Relaxed structures: Fm-3m GdSb(100) on Fm-3m Cu(100)

5 cells of GdSb(100) on 16 of Cu(100), with [031] along [011]; the film is strained by +2.5% and +2.5% in the plane and −0.6% along its normal. The learned potential PET-MAD placed the film on the substrate, for up to three pairs of terminations. DFT then relaxed up to 6 Å on each side of the interface, with the rest of the substrate held and the rest of the film rigid, and the same atoms of each slab alone.

The interface (112 Cu, 20 Gd and 20 Sb atoms), relaxed in r2SCAN+rVV10:
152
Lattice="10.0957 0 0 0 10.0957 0 0 0 35.84" pbc="T T F"
Cu 0 2.523 6.809
Cu 2.524 2.523 6.809
Cu 5.048 2.523 6.809
Cu 7.572 2.523 6.809
Cu 0 5.047 6.809
Cu 2.524 5.047 6.809
Cu 5.048 5.047 6.809
Cu 7.572 5.047 6.809
Cu 0 7.571 6.809
Cu 2.524 7.571 6.809
Cu 5.048 7.571 6.809
Cu 7.572 7.571 6.809
Cu 0 10.095 6.809
Cu 2.524 10.095 6.809
Cu 5.048 10.095 6.809
Cu 7.572 10.095 6.809
Cu 1.261 1.261 8.527
Cu 3.785 1.261 8.527
Cu 6.309 1.261 8.527
Cu 8.833 1.261 8.527
Cu 1.261 3.784 8.527
Cu 3.785 3.784 8.527
Cu 6.309 3.784 8.527
Cu 8.833 3.784 8.527
Cu 1.261 6.308 8.527
Cu 3.785 6.308 8.527
Cu 6.309 6.308 8.527
Cu 8.833 6.308 8.527
Cu 1.261 8.832 8.527
Cu 3.785 8.832 8.527
Cu 6.309 8.832 8.527
Cu 8.833 8.832 8.527
Cu 0.001 0.001 10.305
Cu 2.525 0.001 10.305
Cu 5.048 0.001 10.305
Cu 7.572 0.001 10.305
Cu 0.001 2.525 10.305
Cu 2.525 2.525 10.305
Cu 5.048 2.525 10.305
Cu 7.572 2.525 10.305
Cu 0.001 5.049 10.305
Cu 2.525 5.049 10.305
Cu 5.048 5.049 10.305
Cu 7.572 5.049 10.305
Cu 0.001 7.573 10.305
Cu 2.525 7.573 10.305
Cu 5.048 7.573 10.305
Cu 7.572 7.573 10.305
Cu 1.262 1.262 12.059
Cu 3.786 1.262 12.059
Cu 6.31 1.262 12.059
Cu 8.834 1.262 12.059
Cu 1.262 3.786 12.059
Cu 3.786 3.786 12.059
Cu 6.31 3.786 12.059
Cu 8.834 3.786 12.059
Cu 1.262 6.31 12.059
Cu 3.786 6.31 12.059
Cu 6.31 6.31 12.059
Cu 8.834 6.31 12.059
Cu 1.262 8.834 12.059
Cu 3.786 8.834 12.059
Cu 6.31 8.834 12.059
Cu 8.834 8.834 12.059
Cu 0.012 0.003 13.832
Cu 2.517 0.01 13.833
Cu 5.052 0.004 13.829
Cu 0.005 2.508 13.832
Cu 2.51 2.515 13.833
Cu 5.031 2.537 13.821
Cu 7.569 2.52 13.828
Cu 2.519 5.05 13.827
Cu 7.568 5.046 13.825
Cu 10.083 5.029 13.821
Cu 5.043 5.056 13.826
Cu 0.003 7.567 13.83
Cu 2.538 7.585 13.821
Cu 5.054 7.578 13.828
Cu 7.574 7.569 13.827
Cu 7.587 10.082 13.821
Cu 8.875 1.249 15.598
Cu 3.739 1.267 15.598
Cu 6.312 1.261 15.557
Cu 1.251 3.734 15.598
Cu 8.795 3.745 15.615
Cu 3.742 3.827 15.611
Cu 6.297 3.817 15.608
Cu 1.263 6.302 15.556
Cu 3.812 6.323 15.621
Cu 6.309 6.317 15.606
Cu 8.81 6.294 15.615
Cu 6.326 8.816 15.629
Cu 8.867 8.795 15.619
Cu 1.27 8.87 15.597
Cu 3.829 8.869 15.615
Cu 1.259 1.254 15.756
Cu 4.998 2.53 17.212
Cu 0.001 4.989 17.236
Cu 2.522 7.615 17.23
Cu 7.625 0.012 17.255
Cu 5.154 0.048 17.408
Cu 7.461 2.499 17.395
Cu 7.566 5.028 17.425
Cu 2.485 5.146 17.403
Cu 5.019 5.05 17.434
Cu 0.037 7.453 17.399
Cu 5.052 7.603 17.449
Cu 7.598 7.567 17.438
Cu 2.607 0.015 17.491
Cu 10.005 2.486 17.5
Cu 2.498 2.595 17.497
Cu 0.027 9.993 17.491
Sb 6.277 6.258 19.561
Sb 4.186 0.161 19.79
Sb 8.361 2.217 19.782
Sb 2.245 4.164 19.777
Sb 0.189 8.339 19.797
Gd 5.301 3.172 19.866
Gd 9.337 5.279 19.88
Gd 3.195 7.213 19.877
Gd 7.234 9.315 19.891
Gd 1.23 1.199 19.962
Gd 4.249 0.178 22.893
Gd 8.288 2.218 22.89
Sb 5.273 3.221 22.92
Gd 2.242 4.224 22.89
Sb 9.293 5.248 22.926
Gd 6.267 6.243 22.86
Sb 3.244 7.239 22.926
Gd 0.201 8.264 22.894
Sb 7.263 9.269 22.932
Sb 1.222 1.198 22.972
Sb 4.248 0.186 25.96
Gd 1.222 1.195 26.031
Sb 8.286 2.205 25.96
Gd 5.26 3.214 26.031
Sb 2.229 4.224 25.96
Gd 9.298 5.233 26.031
Sb 6.267 6.243 25.96
Gd 3.241 7.252 26.031
Sb 0.21 8.262 25.96
Gd 7.279 9.271 26.031
Gd 4.244 0.185 28.928
Gd 8.283 2.204 28.928
Gd 2.225 4.223 28.928
Gd 6.263 6.242 28.928
Gd 0.206 8.261 28.928
Sb 1.218 1.194 29.152
Sb 5.257 3.213 29.152
Sb 9.295 5.232 29.152
Sb 3.238 7.251 29.152
Sb 7.276 9.271 29.152

The strained slab of Fm-3m GdSb(100) alone (20 Gd and 20 Sb atoms), relaxed in r2SCAN+rVV10:
40
Lattice="10.0957 0 0 0 10.0957 0 0 0 22.4" pbc="T T F"
Sb 4.241 0.176 6.468
Sb 8.28 2.195 6.468
Sb 2.222 4.215 6.468
Sb 6.261 6.234 6.468
Sb 0.203 8.253 6.468
Gd 1.212 1.186 6.678
Gd 5.25 3.205 6.678
Gd 9.289 5.224 6.678
Gd 3.231 7.244 6.678
Gd 7.269 9.262 6.678
Gd 4.24 0.175 9.606
Gd 8.279 2.194 9.606
Gd 2.221 4.213 9.606
Gd 6.259 6.232 9.606
Gd 0.202 8.252 9.606
Sb 1.211 1.185 9.682
Sb 5.25 3.204 9.682
Sb 9.288 5.223 9.682
Sb 3.23 7.242 9.682
Sb 7.269 9.261 9.682
Sb 4.237 0.174 12.703
Sb 8.275 2.193 12.703
Sb 2.218 4.212 12.703
Sb 6.256 6.232 12.703
Sb 0.199 8.251 12.703
Gd 1.211 1.183 12.773
Gd 5.249 3.203 12.773
Gd 9.287 5.222 12.773
Gd 3.23 7.241 12.773
Gd 7.268 9.26 12.773
Gd 4.233 0.173 15.671
Gd 8.272 2.192 15.671
Gd 2.214 4.211 15.671
Gd 6.252 6.231 15.671
Gd 0.195 8.25 15.671
Sb 1.208 1.182 15.895
Sb 5.246 3.202 15.895
Sb 9.284 5.221 15.895
Sb 3.227 7.24 15.895
Sb 7.265 9.259 15.895
